Relaxed point defects in VIr2Al8 (Immm)

Each is one defect in a periodic cell, named by the atoms that it adds and removes. Nearby atoms may have rearranged, and its site needn't be the most stable one. Unless it was free, the lattice is the bulk crystal's, which may come from another functional.

One interstitial H atom (Al16HIr4V2), relaxed in r2SCAN with the lattice free:
23
Lattice="1.9923 -3.7135 5.5777 0 -7.427 0 7.9706 -14.8541 -0.0005" pbc="T T T"
Al 5.906 -17.243 0.005
H 7.97 -16.704 0.005
V 7.97 -14.938 0.005
Al 2.063 -9.816 0.005
V 3.985 -7.5 0.005
Al 1.996 -5.192 0.013
Al 5.971 -14.918 1.708
Al 1.998 -7.525 1.683
Al 7.962 -20.266 1.758
Al 3.991 -12.847 1.761
Al 3.986 -9.529 1.813
Al 7.967 -16.977 1.876
Ir 5.981 -11.178 2.218
Ir 1.986 -3.753 2.237
Ir 7.975 -14.894 3.351
Ir 3.98 -7.464 3.37
Al 1.994 -5.836 3.712
Al 5.97 -16.56 3.826
Al 5.976 -13.242 3.775
Al 1.999 -9.126 3.829
Al 7.964 -18.666 3.904
Al 3.99 -11.205 3.88
Al 7.965 -16.332 5.575

One V vacancy (Al64Ir16V7), relaxed in r2SCAN:
87
Lattice="7.9245 7.4593 0 0 -14.9187 0 0 0 -11.1153" pbc="T T T"
Al 5.984 -7.459 -9.604
Al 1.94 0 -9.604
Al 0 -12.827 -9.498
Al 0 -2.092 -9.498
Al 1.971 -7.459 -9.391
Al 5.953 0 -9.391
Al 0 -9.515 -9.343
Al 3.947 -9.506 -9.327
Al 0 -5.404 -9.343
Al 3.947 -5.412 -9.327
Al 3.977 -2.047 -9.327
Al 3.977 2.047 -9.327
Ir 1.986 -11.173 -8.888
Ir 1.986 -3.746 -8.888
Ir 5.938 -3.713 -8.888
Ir 5.938 3.713 -8.888
Ir 0 0 -7.926
Ir 0 -7.459 -7.759
Ir 3.974 -7.459 -7.779
Ir 3.951 0 -7.779
Al 5.967 -9.095 -7.387
Al 5.967 -5.824 -7.387
Al 1.958 -1.635 -7.387
Al 1.958 1.635 -7.387
Al 0 -11.207 -7.269
Al 1.99 -9.13 -7.288
Al 1.99 -5.789 -7.288
Al 0 -3.712 -7.269
Al 5.934 -1.671 -7.288
Al 5.934 1.671 -7.288
Al 3.962 -3.73 -7.236
Al 3.962 3.73 -7.236
Al 0 -13.495 -5.558
V 1.959 -11.223 -5.558
Al 0 -8.89 -5.558
Al 4.027 -8.869 -5.558
Al 0 -6.028 -5.558
Al 4.027 -6.05 -5.558
V 5.965 -3.764 -5.558
V 1.959 -3.696 -5.558
Al 0 -1.423 -5.558
Al 3.897 -1.409 -5.558
Al 3.897 1.409 -5.558
V 5.965 3.764 -5.558
Al 3.962 -3.73 -3.879
Al 3.962 3.73 -3.879
Al 0 -11.207 -3.846
Al 1.99 -9.13 -3.827
Al 1.99 -5.789 -3.827
Al 0 -3.712 -3.846
Al 5.934 -1.671 -3.827
Al 5.934 1.671 -3.827
Al 5.967 -9.095 -3.728
Al 5.967 -5.824 -3.728
Al 1.958 -1.635 -3.728
Al 1.958 1.635 -3.728
Ir 0 -7.459 -3.356
Ir 3.974 -7.459 -3.336
Ir 3.951 0 -3.336
Ir 0 0 -3.19
Ir 1.986 -11.173 -2.227
Ir 1.986 -3.746 -2.227
Ir 5.938 -3.713 -2.227
Ir 5.938 3.713 -2.227
Al 0 -9.515 -1.773
Al 3.947 -9.506 -1.789
Al 0 -5.404 -1.773
Al 3.947 -5.412 -1.789
Al 3.977 -2.047 -1.789
Al 3.977 2.047 -1.789
Al 1.971 -7.459 -1.725
Al 5.953 0 -1.725
Al 0 -12.827 -1.617
Al 0 -2.092 -1.617
Al 5.984 -7.459 -1.512
Al 1.94 0 -1.512
Al 2.09 -12.46 0
Al 1.987 -9.692 0
V 0 -7.459 0
V 3.901 -7.459 0
Al 1.987 -5.227 0
Al 5.835 -5.001 0
Al 2.09 -2.459 0
Al 5.938 -2.233 0
V 4.023 0 0
Al 5.938 2.233 0
Al 5.835 5.001 0
